Relaxed structures: P4/nmm LaOBr(001) on P63/mmc AgAlO2(10-10)

4 cells of LaOBr(001) on 2 of AgAlO2(10-10), with [110] along [1-210]; the film is strained by +4.3% and −2.1% in the plane and −1.1% along its normal. The learned potential PET-MAD placed the film on the substrate, for up to three pairs of terminations. DFT then relaxed up to 6 Å on each side of the interface, with the rest of the substrate held and the rest of the film rigid, and the same atoms of each slab alone.

The interface (32 Ag, 32 Al, 24 Br, 24 La and 88 O atoms), relaxed in r2SCAN+rVV10:
200
Lattice="5.7384 0 0 0 12.2236 0 0 0 56" pbc="T T F"
Ag 0.002 3.053 7.089
Ag 2.872 3.053 7.089
O 2.868 0.948 7.27
O 5.737 0.948 7.27
O 2.867 5.158 7.27
O 5.737 5.158 7.27
Al 1.434 0.211 8.107
Al 4.303 0.211 8.107
Al 1.434 5.895 8.106
Al 4.303 5.895 8.106
O 2.868 7.041 8.809
O 5.737 7.041 8.809
Ag 0.001 9.167 8.81
Ag 2.87 9.167 8.81
O 2.868 11.29 8.81
O 5.737 11.29 8.81
Ag 1.435 3.055 9.686
Ag 4.304 3.055 9.686
O 1.435 0.957 9.795
O 4.304 0.957 9.795
O 1.434 5.152 9.795
O 4.303 5.152 9.795
Al 0 6.134 10.559
Al 2.869 6.134 10.559
Al 0 12.2 10.559
Al 2.869 12.2 10.559
Ag 1.436 9.167 11.346
Ag 4.305 9.167 11.346
O 1.435 7.079 11.375
O 4.304 7.079 11.375
O 1.434 11.254 11.375
O 4.303 11.254 11.375
O 0 0.942 12.216
O 2.869 0.942 12.216
Ag 0.001 3.056 12.192
Ag 2.87 3.056 12.192
O 0 5.169 12.216
O 2.869 5.169 12.216
Al 1.435 0 13.037
Al 4.304 0 13.037
Al 1.435 6.112 13.037
Al 4.304 6.112 13.037
O 0 7.065 13.866
O 2.869 7.065 13.866
Ag 0 9.168 13.866
Ag 2.869 9.168 13.866
O 0 11.27 13.866
O 2.869 11.27 13.866
O 1.435 0.954 14.694
O 4.304 0.954 14.694
Ag 1.435 3.056 14.694
Ag 4.304 3.056 14.694
O 1.435 5.158 14.694
O 4.304 5.158 14.694
Al 0 0 15.522
Al 2.869 0 15.522
Al 0 6.112 15.522
Al 2.869 6.112 15.522
O 1.435 7.065 16.35
O 4.304 7.065 16.35
Ag 1.435 9.168 16.35
Ag 4.304 9.168 16.35
O 1.435 11.27 16.35
O 4.304 11.27 16.35
O 0 0.954 17.179
O 2.869 0.954 17.179
Ag 0 3.056 17.179
Ag 2.869 3.056 17.179
O 0 5.158 17.179
O 2.869 5.158 17.179
Al 1.435 0 18.007
Al 4.304 0 18.007
Al 1.435 6.112 18.007
Al 4.304 6.112 18.007
O 0 7.065 18.835
O 2.869 7.065 18.835
Ag 0 9.168 18.835
Ag 2.869 9.168 18.835
O 0 11.27 18.835
O 2.869 11.27 18.835
O 1.435 0.954 19.663
O 4.304 0.954 19.663
Ag 1.435 3.056 19.663
Ag 4.304 3.056 19.663
O 1.435 5.158 19.663
O 4.304 5.158 19.663
Al 0 0 20.492
Al 2.869 0 20.492
Al 0 6.112 20.492
Al 2.869 6.112 20.492
O 1.435 7.054 21.32
O 4.305 7.054 21.32
Ag 1.435 9.166 21.332
Ag 4.306 9.166 21.332
O 1.435 11.279 21.315
O 4.304 11.279 21.314
O 0.001 0.967 22.156
O 2.87 0.969 22.156
Ag 0.001 3.055 22.193
Ag 2.87 3.056 22.193
O 0.001 5.142 22.161
O 2.87 5.143 22.162
Al 1.435 0.023 22.961
Al 4.305 0.023 22.961
Al 1.435 6.084 22.971
Al 4.307 6.084 22.971
O 2.871 7.07 23.743
O 0.001 11.259 23.731
O 2.871 11.264 23.73
O 0.002 7.062 23.752
Ag 0.003 9.159 23.834
Ag 2.872 9.168 23.83
O 1.434 0.94 24.71
O 4.308 0.94 24.708
Ag 1.438 3.054 24.749
Ag 4.305 3.053 24.749
O 1.44 5.166 24.723
O 4.303 5.165 24.721
Al 0.003 6.296 25.43
Al 2.873 6.317 25.413
Al 0.002 12.013 25.401
Al 2.872 12.029 25.397
O 1.447 11.272 26.227
O 4.297 11.276 26.233
O 4.308 7.05 26.259
O 1.438 7.052 26.259
Ag 1.431 9.167 26.397
Ag 4.318 9.168 26.396
Br 2.906 2.19 28.672
Br 0.036 5.145 28.742
Br 2.904 8.416 28.971
Br 0.037 11.406 29.013
La 0.038 2.241 30.373
La 2.908 5.287 30.354
La 0.038 8.376 30.409
La 2.908 11.424 30.402
O 1.48 3.772 31.525
O 4.335 3.772 31.526
O 1.469 6.809 31.53
O 4.346 6.809 31.53
O 1.484 0.744 31.564
O 4.332 0.745 31.565
O 1.474 9.88 31.597
O 4.34 9.88 31.597
La 2.908 2.255 32.736
La 0.038 5.295 32.706
La 2.907 8.348 32.729
La 0.039 11.425 32.726
Br 0.038 2.245 34.207
Br 2.908 5.301 34.207
Br 0.038 8.357 34.207
Br 2.908 11.413 34.207
Br 2.908 2.247 36.206
Br 0.038 5.303 36.206
Br 2.908 8.359 36.206
Br 0.038 11.415 36.206
La 0.038 2.248 37.692
La 2.907 5.304 37.692
La 0.038 8.36 37.692
La 2.907 11.416 37.692
O 1.472 0.719 38.865
O 4.34 0.719 38.864
O 1.471 3.775 38.864
O 4.341 3.775 38.865
O 1.472 6.831 38.865
O 4.34 6.831 38.864
O 1.471 9.887 38.864
O 4.341 9.887 38.865
La 2.908 2.249 40.038
La 0.038 5.305 40.038
La 2.908 8.361 40.038
La 0.038 11.417 40.038
Br 0.038 2.245 41.525
Br 2.908 5.301 41.525
Br 0.038 8.357 41.525
Br 2.908 11.413 41.525
Br 2.908 2.247 43.523
Br 0.038 5.303 43.523
Br 2.908 8.359 43.523
Br 0.038 11.415 43.523
La 0.039 2.25 45.004
La 2.908 5.306 45.004
La 0.039 8.362 45.004
La 2.908 11.418 45.004
O 1.479 0.719 46.184
O 4.348 0.725 46.182
O 1.479 3.78 46.182
O 4.348 3.775 46.184
O 1.479 6.831 46.184
O 4.348 6.836 46.182
O 1.479 9.892 46.182
O 4.348 9.887 46.184
La 2.914 2.254 47.356
La 0.045 5.31 47.356
La 2.914 8.366 47.356
La 0.045 11.422 47.356
Br 0.044 2.248 48.938
Br 2.913 5.304 48.938
Br 0.044 8.36 48.938
Br 2.913 11.416 48.938

The strained slab of P4/nmm LaOBr(001) alone (24 Br, 24 La and 24 O atoms), relaxed in r2SCAN+rVV10:
72
Lattice="5.7384 0 0 0 12.2236 0 0 0 33.6" pbc="T T F"
Br 2.912 2.25 6.738
Br 0.043 5.306 6.738
Br 2.912 8.362 6.738
Br 0.043 11.418 6.738
La 0.043 2.253 8.316
La 2.912 5.309 8.316
La 0.043 8.365 8.316
La 2.912 11.421 8.316
O 1.477 0.724 9.485
O 4.347 0.724 9.485
O 1.478 3.78 9.485
O 4.346 3.779 9.485
O 1.477 6.835 9.485
O 4.347 6.835 9.485
O 1.478 9.891 9.485
O 4.346 9.891 9.485
La 2.912 2.253 10.657
La 0.043 5.309 10.657
La 2.912 8.365 10.657
La 0.043 11.421 10.657
Br 0.043 2.249 12.143
Br 2.912 5.305 12.143
Br 0.043 8.361 12.143
Br 2.912 11.417 12.143
Br 2.912 2.25 14.141
Br 0.043 5.306 14.141
Br 2.912 8.362 14.141
Br 0.043 11.418 14.141
La 0.042 2.252 15.627
La 2.911 5.308 15.627
La 0.042 8.364 15.627
La 2.911 11.42 15.627
O 1.476 0.723 16.801
O 4.345 0.723 16.8
O 1.475 3.779 16.8
O 4.345 3.779 16.801
O 1.476 6.835 16.801
O 4.345 6.834 16.8
O 1.475 9.89 16.8
O 4.345 9.891 16.801
La 2.912 2.253 17.973
La 0.043 5.309 17.973
La 2.912 8.365 17.973
La 0.043 11.421 17.973
Br 0.043 2.249 19.46
Br 2.912 5.305 19.46
Br 0.043 8.361 19.46
Br 2.912 11.417 19.46
Br 2.912 2.25 21.458
Br 0.043 5.306 21.458
Br 2.912 8.362 21.458
Br 0.043 11.418 21.458
La 0.043 2.254 22.939
La 2.912 5.31 22.939
La 0.043 8.366 22.939
La 2.912 11.422 22.939
O 1.483 0.723 24.12
O 4.353 0.728 24.117
O 1.483 3.784 24.117
O 4.353 3.779 24.12
O 1.483 6.835 24.12
O 4.353 6.84 24.117
O 1.483 9.896 24.117
O 4.353 9.89 24.12
La 2.918 2.257 25.291
La 0.049 5.313 25.291
La 2.918 8.369 25.291
La 0.049 11.425 25.291
Br 0.048 2.252 26.873
Br 2.917 5.308 26.873
Br 0.048 8.364 26.873
Br 2.917 11.419 26.873
